Relaxed structures from a DFT study of the Si adatom on Y-terminated CrB-type YSi(010)

They can include metastable forms and reference structures, such as a clean host or a free molecule. Learned potentials proposed many of the starting structures, and made any amorphous part.

The clean face (4 Si and 4 Y atoms), relaxed in r2SCAN with the first 2 atoms held:
8
Lattice="3.8407 0 0 0 4.285 0 0 0 23" pbc="T T F"
Y 2.881 2.143 6.5
Si 0.96 0 7.185
Si 2.881 0 8.753
Y 0.96 2.143 9.424
Y 2.881 0 11.756
Si 0.96 2.143 12.437
Si 2.881 2.143 14.049
Y 0.96 0 14.63

A slab (32 Si and 32 Y atoms), relaxed in r2SCAN with the first 16 atoms held:
64
Lattice="7.6815 -8.57 0 7.6815 8.57 0 0 0 23" pbc="T T F"
Y 6.721 -6.428 6.5
Y 2.881 -2.143 6.5
Y 6.721 -2.142 6.5
Y 10.562 -2.143 6.5
Y 2.881 2.143 6.5
Y 6.721 2.142 6.5
Y 10.562 2.143 6.5
Y 6.721 6.428 6.5
Si 4.801 -4.285 7.185
Si 8.642 -4.285 7.185
Si 0.96 0 7.185
Si 4.801 0 7.185
Si 8.642 0 7.185
Si 12.482 0 7.185
Si 4.801 4.285 7.185
Si 8.642 4.285 7.185
Si 6.721 -4.285 8.755
Si 10.562 -4.285 8.755
Si 2.881 0 8.755
Si 6.721 0 8.755
Si 10.562 0 8.755
Si 14.403 0 8.755
Si 6.721 4.285 8.755
Si 10.562 4.285 8.755
Y 8.642 -6.428 9.424
Y 4.801 -2.143 9.424
Y 8.642 -2.143 9.424
Y 12.482 -2.143 9.424
Y 4.801 2.143 9.424
Y 8.642 2.143 9.424
Y 12.482 2.143 9.424
Y 8.642 6.428 9.424
Y 6.721 -4.285 11.757
Y 10.562 -4.285 11.757
Y 2.881 0 11.757
Y 6.721 0 11.757
Y 10.562 0 11.757
Y 14.403 0 11.757
Y 6.721 4.285 11.757
Y 10.562 4.285 11.757
Si 8.642 -6.428 12.436
Si 4.801 -2.143 12.436
Si 8.642 -2.143 12.436
Si 12.482 -2.143 12.436
Si 4.801 2.143 12.436
Si 8.642 2.143 12.436
Si 12.482 2.143 12.436
Si 8.642 6.428 12.436
Si 6.721 -6.428 14.051
Si 2.881 -2.143 14.051
Si 6.721 -2.142 14.051
Si 10.562 -2.143 14.051
Si 2.881 2.143 14.051
Si 6.721 2.142 14.051
Si 10.562 2.143 14.051
Si 6.721 6.428 14.051
Y 4.801 -4.285 14.629
Y 8.642 -4.285 14.629
Y 0.96 0 14.629
Y 4.801 0 14.629
Y 8.642 0 14.629
Y 12.482 0 14.629
Y 4.801 4.285 14.629
Y 8.642 4.285 14.629

A slab (33 Si and 32 Y atoms), relaxed in r2SCAN with the first 16 atoms held:
65
Lattice="7.6815 -8.57 0 7.6815 8.57 0 0 0 23" pbc="T T F"
Y 6.721 -6.428 6.5
Y 2.881 -2.143 6.5
Y 6.721 -2.142 6.5
Y 10.562 -2.143 6.5
Y 2.881 2.143 6.5
Y 6.721 2.142 6.5
Y 10.562 2.143 6.5
Y 6.721 6.428 6.5
Si 4.801 -4.285 7.185
Si 8.642 -4.285 7.185
Si 0.96 0 7.185
Si 4.801 0 7.185
Si 8.642 0 7.185
Si 12.482 0 7.185
Si 4.801 4.285 7.185
Si 8.642 4.285 7.185
Si 10.562 -4.287 8.748
Si 2.881 0.001 8.747
Si 6.719 -4.284 8.76
Si 6.724 -0.001 8.76
Si 10.562 -0.004 8.759
Si 14.4 -0.001 8.76
Si 6.724 4.286 8.76
Si 10.562 4.289 8.759
Y 8.631 -6.428 9.41
Y 4.801 -2.141 9.432
Y 8.642 -2.144 9.432
Y 12.483 -2.144 9.432
Y 4.811 2.142 9.41
Y 8.648 2.142 9.422
Y 12.476 2.142 9.422
Y 8.642 6.429 9.432
Y 10.562 -4.263 11.73
Y 2.88 -0.022 11.73
Y 6.705 -4.265 11.761
Y 6.738 -0.02 11.761
Y 10.562 -0.018 11.762
Y 14.386 -0.02 11.761
Y 6.738 4.305 11.761
Y 10.562 4.302 11.762
Si 8.606 -6.428 12.375
Si 4.836 2.142 12.373
Si 8.643 2.142 12.425
Si 12.481 2.142 12.424
Si 8.638 -2.157 12.487
Si 12.486 -2.157 12.487
Si 4.804 -2.129 12.487
Si 8.638 6.441 12.487
Si 2.881 2.142 13.748
Si 6.701 -6.428 14.014
Si 6.741 2.142 14.014
Si 10.562 2.142 14.047
Si 10.562 -2.16 14.072
Si 2.88 -2.126 14.072
Si 6.722 -2.143 14.095
Si 6.721 6.427 14.095
Y 4.799 -4.295 14.641
Y 8.644 0.01 14.641
Y 12.48 0.009 14.641
Y 8.643 4.275 14.641
Y 8.722 -4.401 14.729
Y 1.041 0.114 14.729
Y 4.72 0.115 14.729
Y 4.72 4.169 14.729
Si 2.882 2.142 16.062
